Relaxed structures: Fm-3m CaS(100) on Pnnm OsSb2(010)

6 cells of CaS(100) on 5 of OsSb2(010), with [03-1] along [10-2]; the film is strained by +2.3% and −3.2% in the plane and +0.3% along its normal. The learned potential PET-MAD placed the film on the substrate, for up to three pairs of terminations. DFT then relaxed up to 6 Å on each side of the interface, with the rest of the substrate held and the rest of the film rigid, and the same atoms of each slab alone.

The interface (42 Ca, 35 Os, 42 S and 70 Sb atoms), relaxed in r2SCAN+rVV10:
189
Lattice="-6.4512 5.95 0 -9.6767 -5.95 0 0 0 56" pbc="T T F"
Sb -11.293 -1.802 6.755
Sb -8.068 -1.802 6.755
Sb -4.842 -1.802 6.755
Sb -8.068 4.148 6.755
Sb -4.842 4.148 6.755
Os -12.904 -0.086 7.991
Os -9.679 -0.086 7.991
Os -6.453 -0.086 7.991
Os -3.227 -0.086 7.991
Os -6.453 5.864 7.991
Sb -11.291 -4.049 8.71
Sb -8.066 -4.049 8.71
Sb -11.291 1.901 8.71
Sb -8.066 1.901 8.71
Sb -4.84 1.901 8.71
Sb -12.904 -1.1 10.286
Sb -9.679 -1.1 10.286
Sb -6.453 -1.1 10.286
Sb -3.228 -1.1 10.286
Sb -6.453 4.85 10.286
Os -11.293 -2.993 11.189
Os -8.067 -2.993 11.189
Os -11.293 2.957 11.189
Os -8.067 2.957 11.189
Os -4.841 2.957 11.189
Sb -9.677 -4.871 12.143
Sb -12.902 1.079 12.143
Sb -9.677 1.079 12.143
Sb -6.451 1.079 12.143
Sb -3.226 1.079 12.143
Sb -11.29 -1.896 13.598
Sb -8.064 -1.896 13.598
Sb -4.838 -1.896 13.598
Sb -8.064 4.054 13.598
Sb -4.838 4.054 13.598
Os -12.902 0 14.546
Os -9.677 0 14.546
Os -6.451 0 14.546
Os -3.226 0 14.546
Os 0 0 14.546
Sb -11.29 -4.054 15.494
Sb -8.064 -4.054 15.494
Sb -11.29 1.896 15.494
Sb -8.064 1.896 15.494
Sb -4.838 1.896 15.494
Sb -12.902 -1.079 16.95
Sb -9.677 -1.079 16.95
Sb -6.451 -1.079 16.95
Sb -3.226 -1.079 16.95
Sb -6.451 4.871 16.95
Os -11.29 -2.975 17.898
Os -8.064 -2.975 17.898
Os -4.838 -2.975 17.898
Os -8.064 2.975 17.898
Os -4.838 2.975 17.898
Sb -9.677 -4.871 18.846
Sb -12.902 1.079 18.846
Sb -9.677 1.079 18.846
Sb -6.451 1.079 18.846
Sb -3.226 1.079 18.846
Sb -11.29 -1.896 20.301
Sb -8.064 -1.896 20.301
Sb -4.838 -1.896 20.301
Sb -8.064 4.054 20.301
Sb -4.838 4.054 20.301
Os -12.902 0 21.25
Os -9.677 0 21.25
Os -6.451 0 21.25
Os -3.226 0 21.25
Os 0 0 21.25
Sb -11.29 -4.054 22.198
Sb -8.064 -4.054 22.198
Sb -11.29 1.896 22.198
Sb -8.064 1.896 22.198
Sb -4.838 1.896 22.198
Sb -12.902 -1.079 23.653
Sb -9.677 -1.079 23.653
Sb -6.451 -1.079 23.653
Sb -3.226 -1.079 23.653
Sb -6.451 4.871 23.653
Os -11.291 -2.963 24.606
Os -8.065 -2.97 24.599
Os -4.839 -2.967 24.603
Os -8.065 2.991 24.611
Os -4.84 2.993 24.612
Sb -9.678 -4.85 25.535
Sb -12.899 1.098 25.53
Sb -9.674 1.097 25.528
Sb -6.453 1.099 25.525
Sb -3.23 1.102 25.529
Sb -11.296 -1.885 27.039
Sb -8.068 -1.911 27.031
Sb -4.835 -1.904 27.041
Sb -8.065 4.066 27.059
Sb -4.846 4.077 27.058
Os -9.678 -5.847 27.842
Os -9.667 0.05 27.815
Os -6.467 0.04 27.796
Os -12.887 0.082 27.835
Os -3.239 0.078 27.816
Sb -11.317 -4.104 28.996
Sb -8.041 -4.094 29.018
Sb -11.252 1.847 28.989
Sb -8.057 1.825 28.977
Sb -4.877 1.822 28.965
S -5.053 -0.885 32.045
S -8.825 0.062 32.075
Ca -6.391 1.611 32.126
Ca -10.15 2.585 32.133
S -7.723 4.113 32.104
S -9.869 -3.869 32.229
Ca -7.464 -2.406 32.155
Ca -11.224 -1.408 32.224
Ca -14.989 -0.391 32.23
Ca -2.627 0.617 32.181
S -12.576 1.049 32.178
S -3.947 3.114 32.18
Ca -5.051 -0.891 34.937
Ca -8.808 0.099 34.95
Ca -9.882 -3.867 35.003
S -7.458 -2.374 34.975
S -11.223 -1.385 35.006
S -14.995 -0.4 35.009
S -2.637 0.592 34.985
Ca -12.571 1.093 34.983
S -6.397 1.586 34.956
S -10.151 2.581 34.958
Ca -3.973 3.073 34.986
Ca -7.738 4.067 34.957
S -9.886 -3.867 37.816
Ca -7.466 -2.379 37.816
Ca -11.23 -1.388 37.816
S -5.047 -0.892 37.816
Ca -14.993 -0.396 37.816
S -8.81 0.1 37.816
Ca -2.628 0.596 37.816
S -12.573 1.092 37.816
Ca -6.391 1.587 37.816
Ca -10.154 2.579 37.816
S -3.972 3.075 37.816
S -7.735 4.067 37.816
Ca -9.886 -3.867 40.668
S -7.466 -2.379 40.668
S -11.23 -1.388 40.668
Ca -5.047 -0.892 40.668
S -14.993 -0.396 40.668
Ca -8.81 0.1 40.668
S -2.628 0.596 40.668
Ca -12.573 1.092 40.668
S -6.391 1.587 40.668
S -10.154 2.579 40.668
Ca -3.972 3.075 40.668
Ca -7.735 4.067 40.668
S -9.886 -3.867 43.519
Ca -7.466 -2.379 43.519
Ca -11.23 -1.388 43.519
S -5.047 -0.892 43.519
Ca -14.993 -0.396 43.519
S -8.81 0.1 43.519
Ca -2.628 0.596 43.519
S -12.573 1.092 43.519
Ca -6.391 1.587 43.519
Ca -10.154 2.579 43.519
S -3.972 3.075 43.519
S -7.735 4.067 43.519
S -7.466 -2.379 46.343
S -11.229 -1.388 46.343
S -14.992 -0.396 46.343
S -2.628 0.596 46.343
S -6.391 1.587 46.343
S -10.154 2.579 46.343
Ca -9.884 -3.867 46.379
Ca -5.046 -0.892 46.379
Ca -8.809 0.1 46.379
Ca -12.572 1.091 46.379
Ca -3.97 3.075 46.379
Ca -7.734 4.066 46.379
Ca -7.464 -2.381 49.139
Ca -11.227 -1.39 49.139
Ca -14.99 -0.398 49.139
Ca -2.626 0.594 49.139
Ca -6.389 1.585 49.139
Ca -10.152 2.577 49.139
S -9.883 -3.868 49.221
S -5.045 -0.893 49.221
S -8.808 0.099 49.221
S -12.571 1.091 49.221
S -3.969 3.074 49.221
S -7.733 4.066 49.221

The strained slab of Fm-3m CaS(100) alone (42 Ca and 42 S atoms), relaxed in r2SCAN+rVV10:
84
Lattice="-6.4512 5.95 0 -9.6767 -5.95 0 0 0 30.24" pbc="T T F"
S -9.902 -3.877 6.564
S -5.063 -0.902 6.564
S -8.826 0.089 6.564
S -12.59 1.081 6.564
S -3.988 3.064 6.564
S -7.751 4.056 6.564
Ca -7.482 -2.39 6.658
Ca -11.246 -1.399 6.658
Ca -15.009 -0.407 6.658
Ca -2.644 0.585 6.658
Ca -6.407 1.576 6.658
Ca -10.171 2.568 6.658
Ca -9.902 -3.877 9.416
S -7.483 -2.389 9.438
S -11.246 -1.398 9.438
Ca -5.064 -0.902 9.416
S -15.009 -0.406 9.438
Ca -8.827 0.09 9.416
S -2.645 0.586 9.438
Ca -12.59 1.081 9.416
S -6.408 1.577 9.438
S -10.171 2.569 9.438
Ca -3.989 3.065 9.416
Ca -7.752 4.056 9.416
S -9.902 -3.876 12.269
Ca -7.483 -2.389 12.269
Ca -11.246 -1.397 12.269
S -5.064 -0.901 12.269
Ca -15.009 -0.405 12.269
S -8.827 0.09 12.269
Ca -2.645 0.586 12.269
S -12.59 1.082 12.269
Ca -6.408 1.578 12.269
Ca -10.171 2.57 12.269
S -3.989 3.065 12.269
S -7.752 4.057 12.269
Ca -9.902 -3.876 15.121
S -7.483 -2.389 15.121
S -11.246 -1.397 15.121
Ca -5.064 -0.901 15.121
S -15.009 -0.405 15.121
Ca -8.827 0.09 15.121
S -2.645 0.586 15.121
Ca -12.59 1.082 15.121
S -6.408 1.578 15.121
S -10.171 2.57 15.121
Ca -3.989 3.065 15.121
Ca -7.752 4.057 15.121
S -9.902 -3.876 17.972
Ca -7.483 -2.389 17.972
Ca -11.246 -1.397 17.972
S -5.064 -0.901 17.972
Ca -15.009 -0.405 17.972
S -8.827 0.09 17.972
Ca -2.645 0.586 17.972
S -12.59 1.082 17.972
Ca -6.408 1.578 17.972
Ca -10.171 2.57 17.972
S -3.989 3.065 17.972
S -7.752 4.057 17.972
Ca -9.901 -3.877 20.832
S -7.483 -2.389 20.796
S -11.246 -1.397 20.796
Ca -5.062 -0.902 20.832
S -15.009 -0.406 20.796
Ca -8.826 0.09 20.832
S -2.644 0.586 20.796
Ca -12.589 1.082 20.832
S -6.408 1.578 20.796
S -10.171 2.569 20.796
Ca -3.987 3.065 20.832
Ca -7.75 4.057 20.832
Ca -7.481 -2.391 23.592
Ca -11.244 -1.399 23.592
Ca -15.007 -0.407 23.592
Ca -2.642 0.584 23.592
Ca -6.406 1.576 23.592
Ca -10.169 2.568 23.592
S -9.9 -3.877 23.674
S -5.061 -0.902 23.674
S -8.825 0.09 23.674
S -12.588 1.081 23.674
S -3.986 3.065 23.674
S -7.749 4.056 23.674
